Relaxed surfaces of SrKAu8Ge8Sc6 (P31m)

Miller indices refer to the conventional cell with roughly a = 7.5 Å, c = 29.9 Å. A slab's termination, or an adsorbate's site, needn't be the most stable one. Unless it was free, the lattice is the bulk crystal's, which may come from another functional.

A (0001) slab (24 Au, 24 Ge, 3 K, 18 Sc and 3 Sr atoms), relaxed in r2SCAN with the first 51 atoms held:
72
Lattice="7.5462 0 0 -3.7731 6.5352 0 0 0 45.3967" pbc="T T F"
Au 5.031 0 13.122
Au 1.258 2.179 13.122
Au -2.515 4.357 13.122
Ge 2.514 0 13.837
Ge -1.257 2.177 13.837
Ge 2.516 4.358 13.837
Sc 0 0 15.264
Sc 3.773 2.178 15.253
Sc 0 4.357 15.253
Au 2.518 0 16.55
Au -1.259 2.181 16.55
Au 2.514 4.355 16.55
Ge 5.034 0 17.291
Ge 1.256 2.175 17.291
Ge -2.517 4.36 17.291
Sc 0 0 18.796
Sc 3.773 2.178 18.757
Sc 0 4.357 18.757
Au 5.026 0 20.067
Au 1.26 2.183 20.067
Au -2.513 4.352 20.067
Ge 2.513 0 20.641
Ge -1.257 2.176 20.641
Ge 2.517 4.359 20.641
Sr 3.773 2.178 22.65
Sr 0 4.357 22.65
K 0 0 22.703
Au 2.533 0 24.939
Au -1.266 2.194 24.939
Au 2.507 4.342 24.939
Ge 5.042 0 25.192
Ge 1.252 2.169 25.192
Ge -2.521 4.366 25.192
Sc 0 0 26.575
Sc 3.773 2.178 26.592
Sc 0 4.357 26.592
Au 5.031 0 27.966
Au 1.258 2.178 27.966
Au -2.515 4.357 27.966
Ge 2.516 0 28.673
Ge -1.258 2.179 28.673
Ge 2.515 4.356 28.673
Sc 0 0 30.089
Sc 3.773 2.178 30.1
Sc 0 4.357 30.1
Au 2.514 0 31.381
Au -1.257 2.177 31.381
Au 2.516 4.358 31.381
Ge 5.028 0 32.124
Ge 1.259 2.181 32.124
Ge -2.514 4.354 32.124
K 3.773 2.178 7.947
Au 2.519 0.006 10.177
Au 6.282 2.178 10.177
Au 2.519 4.351 10.177
Ge 1.245 2.178 10.338
Ge -2.509 4.368 10.338
Ge 1.264 6.524 10.338
Sc 0 0 11.721
Sc 0 4.357 11.719
Sc 3.773 2.178 11.753
Sc 0 0 33.528
Sc 0 4.357 33.628
Sc 3.773 2.178 33.676
Au 1.221 2.159 34.902
Au -2.514 4.399 34.902
Au 1.293 6.513 34.902
Ge 2.585 0.044 35.511
Ge 6.215 2.216 35.511
Ge 2.519 4.275 35.511
Sr 0 0 37.112
K 0 4.357 37.574

A (0001) slab (24 Au, 24 Ge, 3 K, 18 Sc and 3 Sr atoms), relaxed in r2SCAN with the first 45 atoms held:
72
Lattice="7.5462 0 0 -3.7731 6.5352 0 0 0 43.0429" pbc="T T F"
Sc 0 0 12.91
Sc 3.773 2.178 12.9
Sc 0 4.357 12.9
Au 2.518 0 14.196
Au -1.259 2.181 14.196
Au 2.514 4.355 14.196
Ge 5.034 0 14.937
Ge 1.256 2.175 14.937
Ge -2.517 4.36 14.937
Sc 0 0 16.442
Sc 3.773 2.178 16.403
Sc 0 4.357 16.403
Au 5.026 0 17.714
Au 1.26 2.183 17.714
Au -2.513 4.352 17.714
Ge 2.513 0 18.287
Ge -1.257 2.176 18.287
Ge 2.517 4.359 18.287
K 0 0 20.35
Sr 3.773 2.178 20.296
Sr 0 4.357 20.296
Au 2.533 0 22.585
Au -1.266 2.194 22.585
Au 2.507 4.342 22.585
Ge 5.042 0 22.838
Ge 1.252 2.169 22.838
Ge -2.521 4.366 22.838
Sc 0 0 24.222
Sc 3.773 2.178 24.238
Sc 0 4.357 24.238
Au 5.031 0 25.613
Au 1.258 2.178 25.613
Au -2.515 4.357 25.613
Ge 2.516 0 26.32
Ge -1.258 2.179 26.32
Ge 2.515 4.356 26.32
Sc 0 0 27.735
Sc 3.773 2.178 27.747
Sc 0 4.357 27.747
Au 2.514 0 29.027
Au -1.257 2.177 29.027
Au 2.516 4.358 29.027
Ge 5.028 0 29.77
Ge 1.259 2.181 29.77
Ge -2.514 4.354 29.77
Au 2.515 0 7.794
Au -1.258 2.178 7.794
Au 2.516 4.357 7.794
Ge 5.031 0 7.961
Ge 1.258 2.178 7.961
Ge -2.515 4.357 7.961
Sc 0 0 9.369
Sc 3.773 2.178 9.366
Sc 0 4.357 9.366
Au 5.03 0 10.737
Au 1.258 2.179 10.737
Au -2.515 4.356 10.737
Ge 2.514 0 11.483
Ge -1.257 2.177 11.483
Ge 2.516 4.358 11.483
Sc 0 0 31.187
Sc 3.773 2.178 31.274
Sc 0 4.357 31.274
Au 5.056 0 32.539
Au 1.245 2.156 32.539
Au -2.528 4.379 32.539
Ge 2.562 0 33.174
Ge -1.281 2.219 33.174
Ge 2.492 4.317 33.174
Sr 0 0 34.824
K 3.773 2.178 35.287
K 0 4.357 35.287
